Relaxed point defects in NbSi (Cmcm)

Each is one defect in a periodic cell, named by the atoms that it adds and removes. Nearby atoms may have rearranged, and its site needn't be the most stable one. Unless it was free, the lattice is the bulk crystal's, which may come from another functional.

Cd in place of one Nb atom (CdNb23Si24), relaxed in r2SCAN:
48
Lattice="0 9.4079 0 5.2664 -4.7039 -7.4319 -5.2664 4.7039 -7.4319" pbc="T T T"
Cd 0 1.58 -13.935
Si 0 4.109 -13.935
Si 1.759 0.758 -12.056
Nb -1.749 3.384 -12.073
Nb 1.749 3.384 -12.073
Si 0 5.521 -12.059
Nb 0 8.123 -12.127
Si -1.759 10.165 -12.056
Si 0 3.949 -10.251
Si 1.751 -0.759 -10.218
Nb -1.748 6.027 -10.2
Nb 1.748 6.027 -10.2
Si -1.751 8.649 -10.218
Nb 0 1.326 -10.117
Nb 3.517 -1.32 -8.365
Nb -1.748 3.333 -8.416
Nb 1.748 3.333 -8.416
Si 0 5.408 -8.367
Si -3.507 5.462 -8.382
Si 3.507 5.462 -8.382
Nb 0 8.039 -8.387
Nb -3.517 8.088 -8.365
Si 1.772 0.712 -8.346
Si -1.772 10.12 -8.346
Si 1.753 -0.791 -6.503
Nb 0 1.298 -6.503
Nb 3.48 1.367 -6.503
Si 0 3.906 -6.503
Si -3.449 3.957 -6.503
Si 3.449 3.957 -6.503
Nb -1.703 6.007 -6.503
Nb 1.703 6.007 -6.503
Si -1.753 8.616 -6.503
Nb -3.48 10.775 -6.503
Si 1.772 0.712 -4.66
Si -1.772 10.12 -4.66
Nb -1.748 3.333 -4.59
Nb 1.748 3.333 -4.59
Si 0 5.408 -4.639
Nb 0 8.039 -4.618
Nb 0 1.326 -2.889
Si 1.751 -0.759 -2.788
Si 0 3.949 -2.755
Nb -1.748 6.027 -2.805
Nb 1.748 6.027 -2.805
Si -1.751 8.649 -2.788
Si 0 5.521 -0.946
Nb 0 8.123 -0.879

Cd in place of one Si atom (CdNb24Si23), relaxed in r2SCAN:
48
Lattice="0 9.4079 0 5.2664 -4.7039 -7.4319 -5.2664 4.7039 -7.4319" pbc="T T T"
Nb 0 1.151 -13.935
Cd 0 3.8 -13.935
Si 1.769 0.752 -12.084
Si 0 5.471 -12.085
Nb 0 8.066 -12.087
Si -1.769 10.16 -12.084
Nb -1.836 3.353 -11.914
Nb 1.836 3.353 -11.914
Si 1.697 -0.72 -10.24
Nb 0 1.364 -10.219
Si 0 3.989 -10.226
Nb -1.764 6.059 -10.23
Nb 1.764 6.059 -10.23
Si -1.697 8.688 -10.24
Nb 3.43 -1.351 -8.524
Nb -3.43 8.057 -8.524
Si 1.742 0.745 -8.356
Nb -1.75 3.37 -8.413
Nb 1.75 3.37 -8.413
Si -3.498 5.456 -8.354
Si 0 5.456 -8.359
Si 3.498 5.456 -8.354
Si -1.742 10.153 -8.356
Nb 0 8.085 -8.341
Si 1.828 -0.769 -6.503
Nb 0 1.342 -6.503
Nb 3.458 1.385 -6.503
Si -3.453 3.94 -6.503
Si 3.453 3.94 -6.503
Si 0 3.952 -6.503
Nb -1.753 6.037 -6.503
Nb 1.753 6.037 -6.503
Si -1.828 8.639 -6.503
Nb -3.458 10.793 -6.503
Nb 0 8.085 -4.665
Si 1.742 0.745 -4.649
Nb -1.75 3.37 -4.593
Nb 1.75 3.37 -4.593
Si 0 5.456 -4.647
Si -1.742 10.153 -4.649
Si 1.697 -0.72 -2.766
Nb 0 1.364 -2.787
Si 0 3.989 -2.78
Nb -1.764 6.059 -2.776
Nb 1.764 6.059 -2.776
Si -1.697 8.688 -2.766
Si 0 5.471 -0.921
Nb 0 8.066 -0.918
